Relaxed surfaces of FeNiSi4 (P4/mmm)

Miller indices refer to the conventional cell with roughly a = 3.8 Å, c = 5.3 Å. A slab's termination, or an adsorbate's site, needn't be the most stable one. Unless it was free, the lattice is the bulk crystal's, which may come from another functional.

A (101) slab (3 Fe, 3 Ni and 12 Si atoms), relaxed in r2SCAN:
18
Lattice="3.7741 0 0 0 6.5624 0 0 0 21.8962" pbc="T T F"
Si 1.887 3.357 7.185
Si 0 6.554 7.185
Fe 0 4.397 7.807
Ni 1.887 1.133 7.866
Si 0 2.245 8.643
Si 1.887 5.486 8.629
Si 0 4.372 10.102
Si 1.887 1.15 10.195
Fe 0 2.221 10.948
Ni 1.887 5.502 10.948
Si 1.887 3.293 11.701
Si 0 0.07 11.794
Si 0 2.197 13.253
Si 1.887 5.519 13.267
Ni 1.887 3.31 14.031
Fe 0 0.046 14.09
Si 1.887 1.085 14.711
Si 0 4.451 14.711

A (101) slab with H added as an adsorbate (6 Fe, 1 H, 6 Ni and 24 Si atoms), relaxed in r2SCAN with the first 20 atoms held:
37
Lattice="-7.5483 0 0 -3.7741 -6.5624 0 0 0 21.8962" pbc="T T F"
Si -5.661 -3.205 5.935
Si -1.887 -3.205 5.935
Si -7.548 -0.009 5.935
Si -3.774 -0.009 5.935
Ni -9.435 -5.43 6.616
Ni -5.661 -5.43 6.616
Fe -7.548 -2.166 6.557
Fe -3.774 -2.166 6.557
Si -7.548 -4.317 7.393
Si -3.774 -4.317 7.393
Si -5.661 -1.076 7.379
Si -1.887 -1.076 7.379
Si -9.435 -5.413 8.945
Si -5.661 -5.413 8.945
Si -7.548 -2.19 8.852
Si -3.774 -2.19 8.852
Fe -7.548 -4.341 9.698
Fe -3.774 -4.341 9.698
Ni -5.661 -1.06 9.698
Ni -1.887 -1.06 9.698
Si -5.663 -3.269 10.448
Si -1.887 -3.27 10.444
Si -7.547 -6.498 10.528
Si -3.772 -6.498 10.547
Si -7.562 -4.36 11.976
Si -3.771 -4.365 12
Si -5.674 -1.039 12.021
Si -1.882 -1.043 12.016
Fe -7.538 -6.518 12.828
Ni -5.657 -3.26 12.784
Ni -1.889 -3.249 12.786
Fe -3.774 -6.521 12.913
Si -9.402 -5.472 13.432
Si -5.696 -5.44 13.428
Si -7.536 -2.146 13.437
Si -3.777 -2.108 13.437
H -4.404 -6.092 14.33

A (101) slab with H added as an adsorbate (6 Fe, 1 H, 6 Ni and 24 Si atoms), relaxed in r2SCAN with the first 20 atoms held:
37
Lattice="-7.5483 0 0 -3.7741 -6.5624 0 0 0 21.8962" pbc="T T F"
Si -5.661 -3.205 5.935
Si -1.887 -3.205 5.935
Si -7.548 -0.009 5.935
Si -3.774 -0.009 5.935
Ni -9.435 -5.43 6.616
Ni -5.661 -5.43 6.616
Fe -7.548 -2.166 6.557
Fe -3.774 -2.166 6.557
Si -7.548 -4.317 7.393
Si -3.774 -4.317 7.393
Si -5.661 -1.076 7.379
Si -1.887 -1.076 7.379
Si -9.435 -5.413 8.945
Si -5.661 -5.413 8.945
Si -7.548 -2.19 8.852
Si -3.774 -2.19 8.852
Fe -7.548 -4.341 9.698
Fe -3.774 -4.341 9.698
Ni -5.661 -1.06 9.698
Ni -1.887 -1.06 9.698
Si -5.661 -3.277 10.445
Si -7.546 -6.493 10.519
Si -3.776 -6.493 10.519
Si -1.887 -3.268 10.482
Si -7.561 -4.366 11.996
Si -3.762 -4.366 11.996
Si -5.661 -1.058 11.993
Si -1.887 -1.068 12.027
Fe -7.565 -6.511 12.815
Fe -3.758 -6.511 12.815
Ni -5.661 -3.27 12.781
Ni -1.887 -3.242 12.911
Si -5.661 -5.511 13.398
Si -7.505 -2.077 13.438
Si -3.817 -2.077 13.438
Si -9.435 -5.511 13.519
H -9.435 -4.02 14.319

A (101) slab with S added as an adsorbate (6 Fe, 6 Ni, 1 S and 24 Si atoms), relaxed in r2SCAN with the first 20 atoms held:
37
Lattice="-7.5483 0 0 -3.7741 -6.5624 0 0 0 21.8962" pbc="T T F"
Si -5.661 -3.205 5.935
Si -1.887 -3.205 5.935
Si -7.548 -0.009 5.935
Si -3.774 -0.009 5.935
Ni -9.435 -5.43 6.616
Ni -5.661 -5.43 6.616
Fe -7.548 -2.166 6.557
Fe -3.774 -2.166 6.557
Si -7.548 -4.317 7.393
Si -3.774 -4.317 7.393
Si -5.661 -1.076 7.379
Si -1.887 -1.076 7.379
Si -9.435 -5.413 8.945
Si -5.661 -5.413 8.945
Si -7.548 -2.19 8.852
Si -3.774 -2.19 8.852
Fe -7.548 -4.341 9.698
Fe -3.774 -4.341 9.698
Ni -5.661 -1.06 9.698
Ni -1.887 -1.06 9.698
Si -5.666 -3.258 10.411
Si -1.882 -3.258 10.411
Si -7.548 -6.519 10.516
Si -3.774 -6.491 10.569
Si -7.548 -4.426 11.98
Si -3.774 -4.365 11.979
Si -5.68 -1.017 12.024
Si -1.869 -1.017 12.024
Ni -9.404 -3.258 12.727
Ni -5.692 -3.258 12.727
Fe -3.774 -0.059 12.85
Fe -3.774 -6.464 12.927
Si -3.774 -2.212 13.307
Si -7.548 -2.104 13.419
Si -9.375 -5.392 13.575
Si -5.721 -5.392 13.575
S -7.548 -5.781 14.939

A (101) slab with S added as an adsorbate (6 Fe, 6 Ni, 1 S and 24 Si atoms), relaxed in r2SCAN with the first 20 atoms held:
37
Lattice="-7.5483 0 0 -3.7741 -6.5624 0 0 0 21.8962" pbc="T T F"
Si -5.661 -3.205 5.935
Si -1.887 -3.205 5.935
Si -7.548 -0.009 5.935
Si -3.774 -0.009 5.935
Ni -9.435 -5.43 6.616
Ni -5.661 -5.43 6.616
Fe -7.548 -2.166 6.557
Fe -3.774 -2.166 6.557
Si -7.548 -4.317 7.393
Si -3.774 -4.317 7.393
Si -5.661 -1.076 7.379
Si -1.887 -1.076 7.379
Si -9.435 -5.413 8.945
Si -5.661 -5.413 8.945
Si -7.548 -2.19 8.852
Si -3.774 -2.19 8.852
Fe -7.548 -4.341 9.698
Fe -3.774 -4.341 9.698
Ni -5.661 -1.06 9.698
Ni -1.887 -1.06 9.698
Si -5.66 -3.268 10.349
Si -1.888 -3.268 10.349
Si -7.548 -6.512 10.509
Si -3.774 -6.503 10.558
Si -7.547 -4.419 11.962
Si -3.774 -4.416 12.018
Si -5.68 -1.033 12.01
Si -1.867 -1.033 12.011
Ni -5.658 -3.262 12.655
Ni -1.889 -3.262 12.655
Fe -7.548 -6.548 12.827
Fe -3.774 -6.523 13.026
Si -9.383 -5.42 13.397
Si -5.712 -5.421 13.398
Si -7.548 -2.259 13.37
Si -3.774 -2.142 13.353
S -7.54 -1.009 15.021

A (101) slab with S added as an adsorbate (6 Fe, 6 Ni, 1 S and 24 Si atoms), relaxed in r2SCAN with the first 20 atoms held:
37
Lattice="-7.5483 0 0 -3.7741 -6.5624 0 0 0 21.8962" pbc="T T F"
Si -5.661 -3.205 5.935
Si -1.887 -3.205 5.935
Si -7.548 -0.009 5.935
Si -3.774 -0.009 5.935
Ni -9.435 -5.43 6.616
Ni -5.661 -5.43 6.616
Fe -7.548 -2.166 6.557
Fe -3.774 -2.166 6.557
Si -7.548 -4.317 7.393
Si -3.774 -4.317 7.393
Si -5.661 -1.076 7.379
Si -1.887 -1.076 7.379
Si -9.435 -5.413 8.945
Si -5.661 -5.413 8.945
Si -7.548 -2.19 8.852
Si -3.774 -2.19 8.852
Fe -7.548 -4.341 9.698
Fe -3.774 -4.341 9.698
Ni -5.661 -1.06 9.698
Ni -1.887 -1.06 9.698
Si -7.549 -6.489 10.53
Si -3.773 -6.489 10.53
Si -5.661 -3.263 10.502
Si -1.887 -3.279 10.453
Si -7.513 -4.324 12.011
Si -3.809 -4.324 12.011
Si -5.661 -1.01 11.989
Si -1.887 -1.033 11.992
Ni -9.435 -3.292 12.722
Fe -7.546 -6.503 12.824
Fe -3.777 -6.503 12.824
Ni -5.661 -3.179 12.914
Si -9.435 -5.529 13.435
Si -5.661 -5.482 13.468
Si -7.653 -2.063 13.602
Si -3.669 -2.063 13.602
S -1.887 -2.758 14.93
